Relaxed structures from a DFT study of the bcc Mo(110) / fluorite PtAl2(110) junction

They can include metastable forms and reference structures, such as a clean host or a free molecule. Learned potentials proposed many of the starting structures, and made any amorphous part.

One of the parted halves (40 Al and 20 Pt atoms), relaxed in r2SCAN with the first 24 atoms held:
60
Lattice="10.2796 0 0 -3.867 9.5785 0 0 0 33" pbc="T T F"
Al 1.576 1.701 24.056
Al 6.723 1.73 24.056
Pt 9.29 1.715 24.056
Al 3.187 4.124 24.056
Pt 5.753 4.11 24.056
Al 8.319 4.096 24.056
Al -0.35 6.519 24.056
Pt 2.216 6.505 24.056
Al 4.783 6.49 24.056
Pt -1.32 8.899 24.056
Al 1.246 8.885 24.056
Al 6.393 8.914 24.056
Al 3.352 0.532 26.151
Pt 5.918 0.518 26.151
Al 8.484 0.504 26.151
Al -0.185 2.927 26.151
Pt 2.382 2.913 26.151
Al 4.948 2.898 26.151
Pt -1.155 5.307 26.151
Al 1.411 5.293 26.151
Al 6.558 5.322 26.151
Al -2.126 7.688 26.151
Al 3.022 7.716 26.151
Pt 5.588 7.702 26.151
Al 8.441 0.446 17.877
Pt 5.918 0.519 17.866
Al 3.396 0.593 17.88
Al 4.903 2.839 17.879
Pt 2.38 2.912 17.866
Al -0.143 2.986 17.879
Al 1.364 5.231 17.882
Pt -1.158 5.306 17.866
Al 6.6 5.382 17.88
Al -2.17 7.627 17.881
Pt 5.588 7.703 17.866
Al 3.066 7.778 17.882
Pt 9.289 1.715 19.837
Pt 5.751 4.11 19.837
Pt 2.215 6.505 19.835
Pt -1.321 8.9 19.836
Al 1.578 1.712 19.906
Al 6.719 1.72 19.906
Al 3.183 4.114 19.906
Al 8.321 4.106 19.906
Al -0.354 6.509 19.906
Al 4.785 6.501 19.906
Al 1.248 8.896 19.906
Al 6.389 8.904 19.906
Al 3.347 0.529 21.962
Pt 5.918 0.518 21.985
Al 8.488 0.508 21.962
Al -0.189 2.924 21.962
Pt 2.381 2.913 21.984
Al 4.951 2.902 21.962
Pt -1.156 5.308 21.985
Al 1.414 5.297 21.962
Al 6.553 5.318 21.962
Al -2.122 7.692 21.961
Al 3.017 7.712 21.961
Pt 5.587 7.702 21.985
